Relaxed structures from a DFT study of Ni(Me-amd) adsorbed on Al/Ni-terminated NiAl(110) precovered with 4.3 CN per nm²

They can include metastable forms and reference structures, such as a clean host or a free molecule. Learned potentials proposed many of the starting structures, and made any amorphous part.

A slab (Al32C8H9N6Ni33), relaxed in rev-vdW-DF2 with the first 32 atoms held:
88
Lattice="9.9787 0 0 -3.3262 9.408 0 0 0 25" pbc="T T F"
Ni 0 0 6
Al 2.495 0 6
Ni 4.989 0 6
Al 7.484 0 6
Al -0.832 2.352 6
Ni 1.663 2.352 6
Al 4.158 2.352 6
Ni 6.652 2.352 6
Ni -1.663 4.704 6
Al 0.832 4.704 6
Ni 3.326 4.704 6
Al 5.821 4.704 6
Al -2.495 7.056 6
Ni 0 7.056 6
Al 2.495 7.056 6
Ni 4.989 7.056 6
Al 0.832 1.176 8.037
Ni 3.326 1.176 8.037
Al 5.821 1.176 8.037
Ni 8.316 1.176 8.037
Ni 0 3.528 8.037
Al 2.495 3.528 8.037
Ni 4.989 3.528 8.037
Al 7.484 3.528 8.037
Al -0.832 5.88 8.037
Ni 1.663 5.88 8.037
Al 4.158 5.88 8.037
Ni 6.653 5.88 8.037
Ni -1.663 8.232 8.037
Al 0.832 8.232 8.037
Ni 3.326 8.232 8.037
Al 5.821 8.232 8.037
Al 2.474 0.042 10.04
Al 4.161 2.351 10.021
Ni -1.655 4.685 10.036
Al 5.83 4.689 10
Al 2.471 7.04 9.999
Al -2.498 7.064 9.992
Al 4.159 9.379 10.024
Ni 0.009 0.047 10.105
Ni 6.694 2.291 10.066
Al -0.802 2.372 10.069
Al 0.838 4.704 10.052
Ni 4.929 7.003 10.055
Ni 0.011 7.116 10.085
Ni 1.677 9.406 10.144
Ni 1.702 2.411 10.242
Ni 3.336 4.713 10.181
Ni 5.04 3.485 11.893
Ni 6.685 5.885 11.886
Ni 3.384 8.076 11.948
Ni 8.345 1.065 12.002
Ni 3.426 1.212 12.037
Al 7.46 3.515 12.042
Ni 1.701 5.841 11.958
Al -0.825 5.875 12.04
Ni -1.683 8.111 11.98
Al 5.851 8.158 12.022
Ni 0.07 3.569 12.118
Al 0.752 8.261 12.124
Al 0.76 1.214 12.169
Al 5.816 1.2 12.23
Al 2.601 3.558 12.441
Al 4.286 5.79 12.369
C 2.445 0.28 13.271
C 2.376 7.446 13.33
C 7.483 1.028 13.628
C -0.963 3.926 13.608
N -1.964 9.374 13.77
Ni 6.19 4.586 13.933
N 1.326 7.146 13.874
N 7.924 4.124 14.118
N 6.542 1.071 14.361
N 2.812 3.791 14.418
N 4.459 5.487 14.355
H 5.342 7.405 14.478
H 1.17 2.503 14.63
C 3.659 4.582 15.046
C 1.982 2.904 15.245
C 4.87 6.68 15.152
H 2.567 2.058 15.64
H 3.994 7.167 15.609
H 5.613 6.441 15.928
H 1.513 3.451 16.075
C 3.763 4.53 16.548
H 3.708 3.493 16.9
H 4.701 4.963 16.904
H 2.931 5.085 17.013

A slab (Al32C8H9N6Ni33), relaxed in rev-vdW-DF2 with the first 32 atoms held:
88
Lattice="9.9787 0 0 -3.3262 9.408 0 0 0 25" pbc="T T F"
Ni 0 0 6
Al 2.495 0 6
Ni 4.989 0 6
Al 7.484 0 6
Al -0.832 2.352 6
Ni 1.663 2.352 6
Al 4.158 2.352 6
Ni 6.652 2.352 6
Ni -1.663 4.704 6
Al 0.832 4.704 6
Ni 3.326 4.704 6
Al 5.821 4.704 6
Al -2.495 7.056 6
Ni 0 7.056 6
Al 2.495 7.056 6
Ni 4.989 7.056 6
Al 0.832 1.176 8.037
Ni 3.326 1.176 8.037
Al 5.821 1.176 8.037
Ni 8.316 1.176 8.037
Ni 0 3.528 8.037
Al 2.495 3.528 8.037
Ni 4.989 3.528 8.037
Al 7.484 3.528 8.037
Al -0.832 5.88 8.037
Ni 1.663 5.88 8.037
Al 4.158 5.88 8.037
Ni 6.653 5.88 8.037
Ni -1.663 8.232 8.037
Al 0.832 8.232 8.037
Ni 3.326 8.232 8.037
Al 5.821 8.232 8.037
Al 2.493 0.027 10.015
Ni 6.67 2.303 10.046
Al -0.806 2.376 10.024
Al 4.139 2.359 10.018
Al 5.799 4.703 10.011
Ni 8.307 4.693 10.036
Al -2.491 7.05 10.004
Al 2.5 7.043 10.036
Al 4.162 9.384 9.991
Al 0.83 4.718 10.079
Ni 4.955 7.031 10.111
Ni 0.027 7.096 10.088
Ni -3.323 9.396 10.095
Ni 1.674 9.4 10.143
Ni 1.681 2.429 10.192
Ni 3.303 4.723 10.215
Ni 8.308 1.183 11.884
Ni 4.975 3.502 11.909
Ni 6.67 5.877 11.922
Ni -1.646 8.165 11.944
Ni 3.361 8.21 11.948
Ni 3.336 1.23 11.971
Al 7.397 3.541 12.017
Al -0.841 5.863 12.037
Al 0.757 1.224 12.09
Ni -0.016 3.523 12.107
Ni 1.672 5.926 12.053
Al 5.922 8.137 12.121
Al 5.752 1.259 12.162
Al 0.898 8.181 12.185
Al 2.532 3.57 12.432
Al 4.21 5.815 12.392
C 2.022 0.292 13.315
C 4.654 9.143 13.305
N 6.957 0.412 13.488
N -0.269 9.057 13.516
C -1.056 3.722 13.621
C 1.455 6.407 13.836
Ni 6.123 4.477 13.961
N 7.825 3.893 14.126
N 2.763 3.688 14.405
N 4.42 5.385 14.372
H 1.114 2.402 14.572
H 5.481 7.198 14.585
C 3.582 4.494 15.048
N 1.379 6.651 14.987
C 1.853 2.874 15.224
C 4.847 6.551 15.2
H 3.963 7.123 15.527
H 2.39 2.076 15.762
H 1.299 3.503 15.937
H 5.448 6.26 16.072
C 3.592 4.513 16.551
H 4.569 4.801 16.948
H 2.845 5.246 16.901
H 3.332 3.535 16.965

A slab (Al32C8H9N6Ni33), relaxed in rev-vdW-DF2 with the first 32 atoms held:
88
Lattice="9.9787 0 0 -3.3262 9.408 0 0 0 25" pbc="T T F"
Ni 0 0 6
Al 2.495 0 6
Ni 4.989 0 6
Al 7.484 0 6
Al -0.832 2.352 6
Ni 1.663 2.352 6
Al 4.158 2.352 6
Ni 6.652 2.352 6
Ni -1.663 4.704 6
Al 0.832 4.704 6
Ni 3.326 4.704 6
Al 5.821 4.704 6
Al -2.495 7.056 6
Ni 0 7.056 6
Al 2.495 7.056 6
Ni 4.989 7.056 6
Al 0.832 1.176 8.037
Ni 3.326 1.176 8.037
Al 5.821 1.176 8.037
Ni 8.316 1.176 8.037
Ni 0 3.528 8.037
Al 2.495 3.528 8.037
Ni 4.989 3.528 8.037
Al 7.484 3.528 8.037
Al -0.832 5.88 8.037
Ni 1.663 5.88 8.037
Al 4.158 5.88 8.037
Ni 6.653 5.88 8.037
Ni -1.663 8.232 8.037
Al 0.832 8.232 8.037
Ni 3.326 8.232 8.037
Al 5.821 8.232 8.037
Al 2.487 0.029 10.034
Al 4.141 2.349 10.035
Al 5.812 4.7 10.007
Ni 8.318 4.688 10.039
Al 2.487 7.038 10.012
Al -2.483 7.061 9.999
Al 4.162 9.391 10.011
Ni 0.014 0.027 10.086
Ni 5.01 0.012 10.116
Ni 6.677 2.302 10.059
Al -0.804 2.374 10.051
Al 0.834 4.703 10.074
Ni 4.941 7.015 10.059
Ni 0.018 7.094 10.069
Ni 1.694 2.408 10.246
Ni 3.306 4.7 10.214
Ni 8.368 1.142 11.944
Ni 5.005 3.511 11.903
Ni 6.683 5.902 11.898
Al 7.425 3.537 12.035
Al -0.819 5.868 12.048
Ni 1.698 5.915 12.022
Ni -1.619 8.13 11.977
Ni 3.43 8.101 11.963
Al 5.883 8.165 12.015
Ni 3.4 1.123 12.053
Ni 0.023 3.52 12.122
Al 0.895 8.205 12.111
Al 0.768 1.186 12.155
Al 5.78 1.272 12.168
Al 2.576 3.545 12.447
Al 4.245 5.799 12.38
C 2.407 0.296 13.345
C 3.795 9.281 13.294
C -1.023 3.852 13.613
C 1.37 6.576 13.736
N 7.111 1.005 13.759
N -1.979 9.342 13.841
Ni 6.144 4.584 13.945
N 7.863 4.063 14.113
N 2.777 3.781 14.416
N 4.423 5.486 14.366
H 5.47 7.316 14.5
H 1.148 2.465 14.589
N 1.202 6.995 14.829
C 3.567 4.624 15.051
C 4.847 6.685 15.146
C 1.87 2.965 15.24
H 3.967 7.265 15.467
H 2.417 2.191 15.8
H 1.291 3.593 15.933
H 5.468 6.428 16.015
C 3.521 4.714 16.55
H 2.738 5.435 16.843
H 3.279 3.748 17.001
H 4.472 5.058 16.967

A slab (Al32C8H9N6Ni33), relaxed in rev-vdW-DF2 with the first 32 atoms held:
88
Lattice="9.9787 0 0 -3.3262 9.408 0 0 0 25" pbc="T T F"
Ni 0 0 6
Al 2.495 0 6
Ni 4.989 0 6
Al 7.484 0 6
Al -0.832 2.352 6
Ni 1.663 2.352 6
Al 4.158 2.352 6
Ni 6.652 2.352 6
Ni -1.663 4.704 6
Al 0.832 4.704 6
Ni 3.326 4.704 6
Al 5.821 4.704 6
Al -2.495 7.056 6
Ni 0 7.056 6
Al 2.495 7.056 6
Ni 4.989 7.056 6
Al 0.832 1.176 8.037
Ni 3.326 1.176 8.037
Al 5.821 1.176 8.037
Ni 8.316 1.176 8.037
Ni 0 3.528 8.037
Al 2.495 3.528 8.037
Ni 4.989 3.528 8.037
Al 7.484 3.528 8.037
Al -0.832 5.88 8.037
Ni 1.663 5.88 8.037
Al 4.158 5.88 8.037
Ni 6.653 5.88 8.037
Ni -1.663 8.232 8.037
Al 0.832 8.232 8.037
Ni 3.326 8.232 8.037
Al 5.821 8.232 8.037
Al 2.475 0.039 10.037
Al -0.795 2.378 10.03
Al 4.142 2.362 10.021
Al 5.802 4.699 10.005
Ni 8.316 4.691 10.035
Al 7.485 7.049 10.001
Al 2.486 7.051 10.023
Al 4.16 9.381 9.991
Ni 4.999 0.016 10.123
Ni 6.678 2.299 10.05
Al 0.833 4.718 10.088
Ni 4.941 7.026 10.103
Ni 0.004 7.1 10.072
Ni 6.654 9.398 10.102
Ni 1.695 2.43 10.232
Ni 3.301 4.722 10.212
Ni 8.311 1.177 11.881
Ni 4.984 3.503 11.909
Ni 6.668 5.87 11.908
Ni 3.336 8.21 11.935
Ni 3.402 1.198 12.042
Al 7.408 3.539 12.018
Ni 1.692 5.958 12.042
Ni -1.647 8.108 11.977
Al 0.755 1.209 12.108
Ni -0.001 3.524 12.125
Al -0.83 5.863 12.05
Al 5.905 8.126 12.099
Al 0.823 8.237 12.109
Al 5.771 1.26 12.191
Al 2.547 3.573 12.442
Al 4.221 5.818 12.379
C 2.408 0.285 13.275
C 4.656 9.12 13.295
N 6.976 0.406 13.488
C -1.057 3.747 13.626
C 1.494 6.708 13.737
N -2.023 9.381 13.727
Ni 6.117 4.495 13.951
N 7.822 3.92 14.129
N 2.735 3.773 14.414
N 4.419 5.437 14.373
H 1.13 2.427 14.561
H 5.612 7.17 14.569
N 1.388 7.181 14.817
C 3.54 4.596 15.054
C 1.826 2.946 15.224
C 4.912 6.591 15.18
H 4.072 7.242 15.471
H 2.376 2.186 15.8
H 1.218 3.567 15.899
H 5.466 6.276 16.075
C 3.494 4.693 16.554
H 2.838 5.535 16.838
H 3.1 3.783 17.012
H 4.486 4.884 16.976

A slab (Al32C8H9N6Ni33), relaxed in rev-vdW-DF2 with the first 32 atoms held:
88
Lattice="9.9787 0 0 -3.3262 9.408 0 0 0 25" pbc="T T F"
Ni 0 0 6
Al 2.495 0 6
Ni 4.989 0 6
Al 7.484 0 6
Al -0.832 2.352 6
Ni 1.663 2.352 6
Al 4.158 2.352 6
Ni 6.652 2.352 6
Ni -1.663 4.704 6
Al 0.832 4.704 6
Ni 3.326 4.704 6
Al 5.821 4.704 6
Al -2.495 7.056 6
Ni 0 7.056 6
Al 2.495 7.056 6
Ni 4.989 7.056 6
Al 0.832 1.176 8.037
Ni 3.326 1.176 8.037
Al 5.821 1.176 8.037
Ni 8.316 1.176 8.037
Ni 0 3.528 8.037
Al 2.495 3.528 8.037
Ni 4.989 3.528 8.037
Al 7.484 3.528 8.037
Al -0.832 5.88 8.037
Ni 1.663 5.88 8.037
Al 4.158 5.88 8.037
Ni 6.653 5.88 8.037
Ni -1.663 8.232 8.037
Al 0.832 8.232 8.037
Ni 3.326 8.232 8.037
Al 5.821 8.232 8.037
Al 2.523 0.016 10.045
Al -0.789 2.368 9.983
Al 0.839 4.707 9.978
Ni 3.323 4.661 10.047
Al 2.484 7.029 10.019
Al 7.467 7.038 9.996
Al 7.465 0.014 10.052
Al 4.196 2.347 10.057
Ni 1.76 2.387 10.06
Al 5.811 4.671 10.052
Ni 8.298 4.716 10.107
Ni -0.052 7.067 10.101
Ni 4.98 7.074 10.122
Ni 1.654 9.373 10.134
Ni 6.648 9.375 10.079
Ni 6.704 2.363 10.188
Ni 0.136 3.536 11.9
Ni 1.673 5.74 11.924
Ni 6.627 5.875 11.925
Ni -1.713 8.228 11.894
Al 0.893 1.229 12.015
Ni 8.533 1.271 11.957
Ni 3.269 8.058 11.998
Al 5.725 1.218 12.116
Ni 3.268 1.293 12.071
Ni 4.967 3.516 12.056
Al 4.093 5.835 12.082
Al 7.669 3.487 12.243
Al -0.701 5.763 12.196
Al 0.87 8.044 12.216
Al 5.745 8.281 12.163
Al 2.443 3.514 12.878
C 7.606 0.084 13.102
C -2.043 6.716 13.306
C 3.377 0.226 13.549
N 6.956 7.451 13.488
N 6.441 0.113 13.555
C 5.918 3.805 13.795
N 7.066 3.575 14.13
Ni 4.328 4.63 14.101
N 0.321 8.641 14.164
N 1.766 3.508 14.723
H 1.089 1.526 14.768
H -0.22 2.714 14.981
C 0.833 2.495 15.225
N 3.018 5.376 15.188
H 2.344 7.402 15.33
C 1.926 4.646 15.424
H 4.101 7.147 15.447
C 3.125 6.733 15.727
H 0.555 6.141 16.058
H 0.936 2.368 16.314
H 0.009 4.488 16.422
C 0.885 5.141 16.386
H 3.063 6.73 16.828
H 1.293 5.254 17.402

A slab (Al32C4N4Ni32), relaxed in rev-vdW-DF2 with the first 32 atoms held:
72
Lattice="9.9787 0 0 -3.3262 9.408 0 0 0 25" pbc="T T F"
Ni 0 0 6
Al 2.495 0 6
Ni 4.989 0 6
Al 7.484 0 6
Al -0.832 2.352 6
Ni 1.663 2.352 6
Al 4.158 2.352 6
Ni 6.652 2.352 6
Ni -1.663 4.704 6
Al 0.832 4.704 6
Ni 3.326 4.704 6
Al 5.821 4.704 6
Al -2.495 7.056 6
Ni 0 7.056 6
Al 2.495 7.056 6
Ni 4.989 7.056 6
Al 0.832 1.176 8.037
Ni 3.326 1.176 8.037
Al 5.821 1.176 8.037
Ni 8.316 1.176 8.037
Ni 0 3.528 8.037
Al 2.495 3.528 8.037
Ni 4.989 3.528 8.037
Al 7.484 3.528 8.037
Al -0.832 5.88 8.037
Ni 1.663 5.88 8.037
Al 4.158 5.88 8.037
Ni 6.653 5.88 8.037
Ni -1.663 8.232 8.037
Al 0.832 8.232 8.037
Ni 3.326 8.232 8.037
Al 5.821 8.232 8.037
Ni 1.733 2.344 10.043
Al -0.792 2.368 9.989
Al 0.85 4.697 9.994
Ni 3.357 4.651 10.05
Al 5.831 4.672 10.042
Al 2.494 7.026 10.017
Al 7.478 7.044 10.005
Al -0.808 9.4 10.037
Al 7.466 0.008 10.06
Al 4.196 2.336 10.05
Ni 8.309 4.718 10.116
Ni -0.034 7.054 10.128
Ni 4.991 7.08 10.12
Ni 1.66 9.37 10.138
Ni 6.645 9.383 10.098
Ni 6.705 2.35 10.165
Ni 0.092 3.534 11.926
Ni 1.675 5.79 11.94
Ni 6.618 5.872 11.92
Ni -1.71 8.243 11.913
Ni 3.265 1.223 12.032
Ni 8.514 1.287 11.969
Ni 3.272 8.028 12.018
Al 0.878 1.242 12.083
Al 5.716 1.244 12.111
Ni 4.942 3.569 12.072
Al 4.105 5.832 12.108
Al 2.495 3.536 12.194
Al -0.702 5.768 12.223
Al 5.736 8.293 12.177
Al 7.663 3.503 12.263
Al 0.877 8.063 12.254
C 7.575 0.095 13.097
C -2.061 6.712 13.313
N 6.406 0.107 13.531
N 6.929 7.434 13.481
C 3.327 0.203 13.552
C 5.925 3.637 13.62
N 6.949 3.626 14.238
N 0.277 8.625 14.171
